Relaxed structures: Zn3AsCl3

In Zn3AsCl3, one As atom in 4 was replaced by P, Ge or Sn. All runs used one cell of 28 atoms, in which the atoms and the lattice relaxed.

Zn3AsCl3 (Pm), relaxed in SG4 (VASP):
{"group": "Pm", "cell": {"a": 6.536, "b": 4.024, "c": 6.723, "beta": 92.54}, "sites": [["As", "1a", 0.3491, 0, 0.9506], ["Cl", "1a", 0.8672, 0, 0.315], ["Cl", "1b", 0.4355, 0.5, 0.4562], ["Cl", "1b", 0.8402, 0.5, 0.8553], ["Zn", "1a", 0.519, 0, 0.2658], ["Zn", "1a", 0.9961, 0, 0.0053], ["Zn", "1b", 0.4627, 0.5, 0.8149]]}

Zn3AsCl3 (Pm), relaxed in r2SCAN+D3(BJ) (our DFT code):
{"group": "Pm", "cell": {"a": 6.477, "b": 4.024, "c": 6.646, "beta": 93.26}, "sites": [["As", "1a", 0.3504, 0, 0.9489], ["Cl", "1a", 0.8736, 0, 0.3237], ["Cl", "1b", 0.4259, 0.5, 0.4519], ["Cl", "1b", 0.8415, 0.5, 0.8504], ["Zn", "1a", 0.5214, 0, 0.2684], ["Zn", "1a", 0.9974, 0, 0.007], ["Zn", "1b", 0.4596, 0.5, 0.8128]]}

P substituting for As in Zn3AsCl3 (Pm), 1 in 4, relaxed in r2SCAN (our DFT code):
28
Lattice="-6.3201 0 -6.639 6.7163 0 -6.7822 -6.5182 -8.0235 0.0716" pbc="T T T"
Zn 0.391 0 -13.397
Zn -2.811 -4.03 -11.579
Cl -0.56 0 -11.307
Cl -3.416 -6.039 -10.291
Cl -3.431 -2 -10.33
Zn -3.303 -6.075 -7.861
Zn -3.252 -2.008 -7.919
Zn 3.215 -1.949 -7.932
Zn -9.77 -6.016 -7.847
Cl -7.29 -6.027 -7.652
Cl -0.813 -6.029 -7.703
Cl -0.772 -1.997 -7.723
As 2.503 -4.004 -7.059
As -4.015 -4.019 -6.988
As -4.006 0 -6.979
P 2.5 0 -7.029
Zn 0.184 -4.024 -6.686
Zn 0.249 0 -6.701
Zn -6.334 -4 -6.615
Zn 3.489 0 -4.988
Zn -3.009 -3.994 -4.868
Zn -2.978 0 -4.871
Cl -0.731 -4.001 -4.582
Cl -0.694 0 -4.606
Cl -7.249 -4.022 -4.51
Cl -3.629 -6.023 -3.62
Cl -3.614 -1.985 -3.58
Cl -1.011 -1.994 -0.992

P substituting for As in Zn3AsCl3 (Pm), 1 in 4, relaxed in PBEsol (our DFT code):
28
Lattice="-6.299 0 -6.6168 6.6801 0 -6.7464 -6.4896 -7.9812 0.0648" pbc="T T T"
Zn 0.363 0 -13.338
Zn -2.812 -4.009 -11.533
Cl -0.575 0 -11.259
Cl -3.418 -1.99 -10.286
Cl -3.401 -6.007 -10.245
Zn -3.228 -1.996 -7.894
Zn 3.207 -1.937 -7.899
Zn -9.718 -5.985 -7.829
Zn -3.282 -6.045 -7.834
Cl -0.82 -5.997 -7.667
Cl -0.777 -1.987 -7.688
Cl -7.266 -5.995 -7.623
As -4.009 -3.997 -6.967
As 2.48 -3.984 -7.032
As -4 0 -6.956
P 2.476 0 -6.998
Zn 0.164 -4.003 -6.656
Zn 0.231 0 -6.671
Zn -6.325 -3.979 -6.591
Zn 3.466 0 -4.963
Zn -3.002 -3.972 -4.851
Zn -2.971 0 -4.852
Cl -0.737 -3.979 -4.563
Cl -0.699 0 -4.588
Cl -7.227 -4.002 -4.498
Cl -3.608 -5.991 -3.605
Cl -3.591 -1.974 -3.563
Cl -1.01 -1.984 -0.985

P substituting for As in Zn3AsCl3 (Pm), 1 in 4, relaxed in SG4 (VASP):
28
Lattice="-6.3106 0 -6.6324 6.7007 0 -6.7703 -6.5057 -7.998 0.069" pbc="T T T"
Zn 0.371 0 -13.371
Zn -2.806 -4.021 -11.578
Cl -0.57 0 -11.293
Cl -3.387 -6.021 -10.276
Cl -3.404 -1.995 -10.321
Zn -3.293 -6.058 -7.854
Zn -3.237 -2 -7.918
Zn 3.213 -1.94 -7.923
Zn -9.742 -5.998 -7.85
Cl -0.826 -6.01 -7.669
Cl -0.782 -1.99 -7.691
Cl -7.288 -6.008 -7.622
As 2.485 -3.993 -7.06
As -4.021 -4.005 -6.991
As -4.011 0 -6.979
P 2.48 0 -7.025
Zn 0.167 -4.012 -6.669
Zn 0.235 0 -6.685
Zn -6.339 -3.986 -6.6
Zn 3.483 0 -4.995
Zn -3.001 -3.977 -4.877
Zn -2.969 0 -4.877
Cl -0.735 -3.986 -4.576
Cl -0.697 0 -4.601
Cl -7.241 -4.012 -4.507
Cl -3.599 -6.003 -3.62
Cl -3.583 -1.977 -3.575
Cl -1.021 -1.988 -0.968

P substituting for As in Zn3AsCl3 (Pm), 1 in 4, relaxed in HSE06 (our DFT code):
28
Lattice="-6.4079 0 -6.7413 6.7833 0 -6.8617 -6.5956 -8.0956 0.0602" pbc="T T T"
Zn 0.371 0 -13.59
Zn -2.872 -4.064 -11.743
Cl -0.608 0 -11.502
Cl -3.455 -2.019 -10.466
Cl -3.436 -6.093 -10.427
Zn -9.91 -6.07 -7.966
Zn -3.365 -6.128 -7.969
Zn -3.314 -2.026 -8.026
Zn 3.23 -1.968 -8.029
Cl -0.839 -6.083 -7.785
Cl -0.798 -2.015 -7.806
Cl -7.394 -6.08 -7.746
As -4.078 -4.055 -7.078
As 2.517 -4.04 -7.139
As -4.068 0 -7.07
P 2.513 0 -7.109
Zn 0.174 -4.059 -6.789
Zn 0.238 0 -6.802
Zn -6.422 -4.036 -6.728
Zn 3.514 0 -5.05
Zn -3.06 -4.031 -4.942
Zn -3.029 0 -4.944
Cl -0.768 -4.037 -4.685
Cl -0.73 0 -4.708
Cl -7.363 -4.058 -4.625
Cl -3.642 -6.077 -3.664
Cl -3.624 -2.003 -3.625
Cl -1.026 -2.012 -0.984

Ge substituting for As in Zn3AsCl3 (Pm), 1 in 4, spin-polarized, relaxed in r2SCAN (our DFT code):
28
Lattice="-6.4728 0 -6.8544 6.8306 0 -6.9568 -6.6517 -7.7795 0.0512" pbc="T T T"
Zn 0.341 0 -13.772
Zn -2.9 -3.81 -11.929
Cl -0.542 0 -11.661
Cl -3.517 -5.799 -10.629
Cl -3.486 -1.971 -10.501
Zn 3.398 -1.831 -8.301
Zn -3.253 -5.949 -8.25
Zn -3.369 -2.012 -8.097
Zn -10.021 -5.768 -8.046
Cl -0.793 -5.824 -7.999
Cl -0.908 -1.964 -7.967
Cl -7.559 -5.815 -7.916
As 2.515 -3.754 -7.179
As -4.159 0 -7.152
As -4.137 -4.026 -7.128
Ge 2.473 0 -7.095
Zn -6.483 -3.948 -6.857
Zn 0.168 -3.831 -6.909
Zn 0.143 0 -6.855
Zn -3.116 0 -5.051
Zn 3.628 0 -5.052
Zn -3.079 -3.97 -5.023
Cl -7.438 -3.864 -4.771
Cl -0.786 -3.915 -4.822
Cl -0.857 0 -4.769
Cl -3.696 -1.98 -3.724
Cl -3.665 -5.808 -3.596
Cl -0.972 -1.956 -1.093

Ge substituting for As in Zn3AsCl3 (Pm), 1 in 4, spin-polarized, relaxed in PBEsol (our DFT code):
28
Lattice="-6.4647 0 -6.8548 6.806 0 -6.9421 -6.6353 -7.6914 0.0436" pbc="T T T"
Zn -2.908 -3.774 -11.916
Cl -0.557 0 -11.662
Cl -3.513 -5.734 -10.609
Cl -3.477 -1.946 -10.485
Zn 3.395 -1.796 -8.286
Zn -3.24 -5.895 -8.243
Zn -9.981 -5.7 -8.057
Zn -3.346 -1.992 -8.101
Cl -0.801 -5.758 -7.998
Cl -0.914 -1.941 -7.971
Cl -7.549 -5.75 -7.928
As 2.494 -3.708 -7.16
As -4.142 -3.984 -7.116
As -4.164 0 -7.139
Ge 2.448 0 -7.072
Zn -6.488 -3.895 -6.858
Zn 0.148 -3.796 -6.902
Zn 0.118 0 -6.856
Zn 6.773 0 -6.907
Zn -3.079 -3.917 -5.017
Zn -3.117 0 -5.042
Zn 3.617 0 -5.043
Cl -0.798 -3.87 -4.828
Cl -7.433 -3.821 -4.784
Cl -0.867 0 -4.779
Cl -3.683 -1.957 -3.71
Cl -3.647 -5.745 -3.587
Cl -0.972 -1.933 -1.1

Sn substituting for As in Zn3AsCl3 (Pm), 1 in 4, spin-polarized, relaxed in r2SCAN (our DFT code):
28
Lattice="-6.5179 0 -6.8736 6.9103 0 -7.0065 -6.7141 -7.8759 0.0665" pbc="T T T"
Zn 0.368 0 -13.845
Zn -2.879 -3.821 -12.009
Cl -0.432 0 -11.699
Cl -3.515 -5.82 -10.734
Cl -3.424 -2.014 -10.516
Zn -3.211 -5.909 -8.377
Zn 3.503 -1.967 -8.443
Zn -3.426 -2.04 -8.1
Cl -0.765 -5.873 -8.026
Zn -10.14 -5.836 -8.034
Cl -7.673 -5.869 -7.872
Cl -0.959 -2.007 -7.939
As -4.17 -4.077 -7.159
As 2.544 -3.799 -7.226
As -4.211 0 -7.204
Sn 2.507 0 -7.167
Zn -6.521 -4.014 -6.874
Zn 0.193 -3.862 -6.941
Zn 0.027 0 -6.831
Zn -3.076 -4.055 -5.069
Zn -3.19 0 -5.088
Zn 3.771 0 -4.996
Cl -0.781 -3.988 -4.862
Cl -7.495 -3.888 -4.796
Cl -0.945 0 -4.738
Cl -3.712 -2.055 -3.794
Cl -3.621 -5.862 -3.576
Cl -0.962 -2.003 -1.086

Sn substituting for As in Zn3AsCl3 (Pm), 1 in 4, spin-polarized, relaxed in PBEsol (our DFT code):
28
Lattice="-6.5204 0 -6.8926 6.8769 0 -6.9918 -6.6987 -7.7688 0.0496" pbc="T T T"
Zn -2.91 -3.771 -12.016
Cl -0.47 0 -11.719
Cl -3.53 -5.747 -10.729
Cl -3.437 -1.983 -10.512
Zn -3.196 -5.864 -8.388
Zn 3.502 -1.905 -8.438
Zn -10.116 -5.744 -8.061
Zn -3.417 -2.025 -8.111
Cl -0.777 -5.795 -8.042
Cl -0.975 -1.976 -7.967
Cl -7.674 -5.792 -7.918
As -4.182 -4.047 -7.162
As 2.517 -3.722 -7.211
As -4.224 0 -7.203
Sn 2.471 0 -7.127
Zn 6.84 0 -6.959
Zn -6.533 -3.958 -6.896
Zn 0.165 -3.811 -6.946
Zn -0.011 0 -6.858
Zn -3.089 -3.998 -5.074
Zn -3.198 0 -5.092
Zn 3.748 0 -4.973
Cl -0.804 -3.934 -4.883
Cl -7.503 -3.835 -4.833
Cl -0.958 0 -4.77
Cl -3.708 -2.022 -3.786
Cl -3.615 -5.786 -3.57
Cl -0.955 -1.973 -1.1

Sn substituting for As in Zn3AsCl3 (Pm), 1 in 4, spin-polarized, relaxed in r2SCAN+D3(BJ) (our DFT code):
28
Lattice="-6.4277 0 -6.7816 6.8606 0 -6.9563 -6.6441 -7.8332 0.0874" pbc="T T T"
Zn 0.4 0 -13.686
Zn -2.795 -3.791 -11.874
Cl -0.35 0 -11.522
Cl -3.49 -5.786 -10.637
Cl -3.4 -1.996 -10.415
Zn 3.493 -1.946 -8.394
Zn -3.151 -5.887 -8.307
Cl -0.725 -5.84 -7.961
Zn -3.372 -2.032 -8.016
Zn -10.016 -5.801 -7.928
Cl -0.921 -1.99 -7.873
Cl -7.565 -5.843 -7.785
As 2.545 -3.767 -7.174
As -4.099 -4.066 -7.087
As -4.145 0 -7.125
Sn 2.509 0 -7.105
Zn 0.21 -3.837 -6.859
Zn -6.434 -3.996 -6.772
Zn 0.044 0 -6.737
Zn -3.012 -4.042 -5.005
Zn -3.133 0 -5.016
Zn 3.774 0 -4.946
Cl -0.727 -3.964 -4.766
Cl -7.372 -3.869 -4.678
Cl -0.896 0 -4.631
Cl -3.706 -2.048 -3.768
Cl -3.617 -5.837 -3.546
Cl -0.942 -1.994 -1.092
